Relaxed structures: P6/mmm YGa2(11-20) on I4/mmm Ba2SnO4(001)

3 cells of YGa2(11-20) on 5 of Ba2SnO4(001), with [0001] along [010]; the film is strained by +0.8% and −4.2% in the plane and +1.3% along its normal. The learned potential PET-MAD placed the film on the substrate, for up to three pairs of terminations. DFT then relaxed up to 6 Å on each side of the interface, with the rest of the substrate held and the rest of the film rigid, and the same atoms of each slab alone.

The interface (30 Ba, 36 Ga, 60 O, 15 Sn and 18 Y atoms), relaxed in r2SCAN+rVV10:
159
Lattice="4.1438 0 0 0 20.719 0 0 0 44.8" pbc="T T F"
O 4.139 0.004 6.66
O 4.139 4.147 6.66
O 4.139 8.291 6.66
O 4.139 12.435 6.66
O 4.139 16.579 6.66
Ba 2.072 2.072 6.757
Ba 2.072 6.216 6.757
Ba 2.072 10.36 6.757
Ba 2.072 14.504 6.757
Ba 2.072 18.647 6.757
O 2.069 0.001 8.702
Sn 4.14 0.001 8.699
O 4.142 2.074 8.702
O 2.069 4.144 8.702
Sn 4.14 4.145 8.699
O 4.142 6.217 8.702
O 2.069 8.288 8.702
Sn 4.14 8.289 8.699
O 4.142 10.361 8.702
O 2.069 12.432 8.702
Sn 4.14 12.432 8.699
O 4.142 14.505 8.702
O 2.069 16.576 8.702
Sn 4.14 16.576 8.699
O 4.142 18.649 8.702
Ba 2.067 2.071 10.644
Ba 2.067 6.215 10.644
Ba 2.067 10.359 10.644
Ba 2.067 14.503 10.644
Ba 2.067 18.647 10.644
O 4.143 0.005 10.768
O 4.143 4.149 10.768
O 4.143 8.293 10.768
O 4.143 12.436 10.768
O 4.143 16.58 10.768
O 2.072 2.072 13.265
O 2.072 6.216 13.265
O 2.072 10.36 13.265
O 2.072 14.503 13.265
O 2.072 18.647 13.265
Ba 0 0 13.389
Ba 0 4.144 13.389
Ba 0 8.288 13.389
Ba 0 12.431 13.389
Ba 0 16.575 13.389
O 2.072 0 15.335
O 0 2.072 15.335
Sn 2.072 2.072 15.335
O 2.072 4.144 15.335
O 0 6.216 15.335
Sn 2.072 6.216 15.335
O 2.072 8.288 15.335
O 0 10.36 15.335
Sn 2.072 10.36 15.335
O 2.072 12.431 15.335
O 0 14.503 15.335
Sn 2.072 14.503 15.335
O 2.072 16.575 15.335
O 0 18.647 15.335
Sn 2.072 18.647 15.335
Ba 0 0 17.282
Ba 0 4.144 17.282
Ba 0 8.288 17.282
Ba 0 12.431 17.282
Ba 0 16.575 17.282
O 2.072 2.072 17.406
O 2.072 6.216 17.406
O 2.072 10.36 17.406
O 2.072 14.503 17.406
O 2.072 18.647 17.406
O 0.002 4.141 19.827
O 0.002 12.28 19.883
O 0.002 16.722 19.881
Ba 2.074 1.997 20.026
Ba 2.074 6.287 20.026
O 0.002 8.337 20.011
Ba 2.073 14.501 20.003
O 0.002 20.667 20.01
Ba 2.073 10.318 20.076
Ba 2.073 18.685 20.075
Sn 0.002 4.141 21.846
O 2.074 4.141 21.799
O 0.002 14.501 21.751
O 0.002 2.038 21.931
O 0.002 6.245 21.929
Sn 0.002 12.435 21.926
O 2.074 12.415 21.894
Sn 0.002 16.567 21.925
O 2.074 16.586 21.893
Sn 0.002 0 22.119
Sn 0.002 8.283 22.119
O 2.074 0.001 22.188
O 2.074 8.282 22.188
O 0.002 10.316 22.189
O 0.002 18.687 22.185
O 0.002 4.142 23.84
Ba 2.074 2.267 23.859
Ba 2.074 6.016 23.857
O 0.002 12.562 23.929
Ba 2.074 14.502 23.911
O 0.002 16.442 23.928
Ba 2.074 10.605 24.042
Ba 2.074 18.397 24.04
O 0.002 0.23 24.361
O 0.002 8.048 24.36
Y 0.003 0.424 26.507
Y 0.002 7.849 26.506
Ga 2.065 2.862 27.123
Ga 2.083 5.407 27.122
Ga 2.075 12.32 27.156
Ga 2.072 16.667 27.153
Ga 2.074 9.898 27.259
Ga 2.075 19.09 27.259
Y 0.002 14.492 27.445
Ga 2.084 1.87 29.339
Y 0.001 4.133 29.34
Ga 2.062 6.396 29.339
Ga 2.079 8.764 29.361
Y 0.002 11.032 29.407
Ga 2.073 13.289 29.408
Ga 2.074 15.697 29.407
Y 0 17.954 29.407
Ga 2.066 20.222 29.362
Y 0 0.689 31.505
Ga 2.068 2.948 31.492
Ga 2.079 5.319 31.493
Y 0.001 7.577 31.505
Ga 2.073 9.85 31.516
Ga 2.074 12.206 31.535
Y 0.001 14.493 31.511
Ga 2.072 16.78 31.534
Ga 2.074 19.135 31.517
Ga 2.075 1.863 33.646
Ga 2.068 6.405 33.646
Ga 2.075 8.769 33.646
Ga 2.068 13.312 33.646
Ga 2.075 15.676 33.646
Ga 2.068 20.218 33.646
Y 0.002 4.132 33.66
Y 0.002 11.038 33.66
Y 0.002 17.945 33.66
Y 0.003 0.679 35.749
Y 0.003 7.586 35.749
Y 0.003 14.492 35.749
Ga 2.064 2.924 35.813
Ga 2.075 5.346 35.813
Ga 2.064 9.831 35.813
Ga 2.075 12.252 35.813
Ga 2.064 16.737 35.813
Ga 2.075 19.159 35.813
Y 0 4.131 37.775
Y 0 11.038 37.775
Y 0 17.944 37.775
Ga 2.074 1.906 38.093
Ga 2.065 6.35 38.102
Ga 2.074 8.812 38.093
Ga 2.065 13.257 38.102
Ga 2.074 15.719 38.093
Ga 2.065 20.163 38.102

The strained slab of P6/mmm YGa2(11-20) alone (36 Ga and 18 Y atoms), relaxed in r2SCAN+rVV10:
54
Lattice="4.1438 0 0 0 20.719 0 0 0 25.6" pbc="T T F"
Ga 2.071 2.911 7.318
Ga 2.075 5.348 7.317
Ga 2.071 9.817 7.318
Ga 2.075 12.255 7.317
Ga 2.071 16.724 7.318
Ga 2.075 19.161 7.317
Y 0.001 0.675 7.555
Y 0.001 7.582 7.555
Y 0.001 14.488 7.555
Ga 2.076 1.885 9.57
Y 0.001 4.13 9.634
Ga 2.071 6.373 9.571
Ga 2.076 8.791 9.57
Y 0.001 11.036 9.634
Ga 2.071 13.28 9.571
Ga 2.076 15.697 9.57
Y 0.001 17.943 9.634
Ga 2.071 20.186 9.571
Y 0.002 0.677 11.701
Ga 2.072 2.948 11.734
Ga 2.077 5.311 11.736
Y 0.002 7.584 11.701
Ga 2.072 9.855 11.734
Ga 2.077 12.218 11.736
Y 0.002 14.49 11.701
Ga 2.072 16.761 11.734
Ga 2.077 19.124 11.736
Ga 2.077 1.86 13.864
Y 0.004 4.129 13.877
Ga 2.07 6.402 13.864
Ga 2.077 8.766 13.864
Y 0.004 11.035 13.877
Ga 2.07 13.309 13.864
Ga 2.077 15.672 13.864
Y 0.004 17.941 13.877
Ga 2.07 20.215 13.864
Y 0.004 0.676 15.966
Ga 2.066 2.921 16.03
Ga 2.077 5.343 16.03
Y 0.004 7.583 15.966
Ga 2.066 9.828 16.03
Ga 2.077 12.249 16.03
Y 0.004 14.489 15.966
Ga 2.066 16.734 16.03
Ga 2.077 19.156 16.03
Y 0.002 4.128 17.992
Y 0.002 11.034 17.992
Y 0.002 17.941 17.992
Ga 2.076 1.903 18.311
Ga 2.067 6.347 18.319
Ga 2.076 8.809 18.311
Ga 2.067 13.254 18.319
Ga 2.076 15.716 18.311
Ga 2.067 20.16 18.319
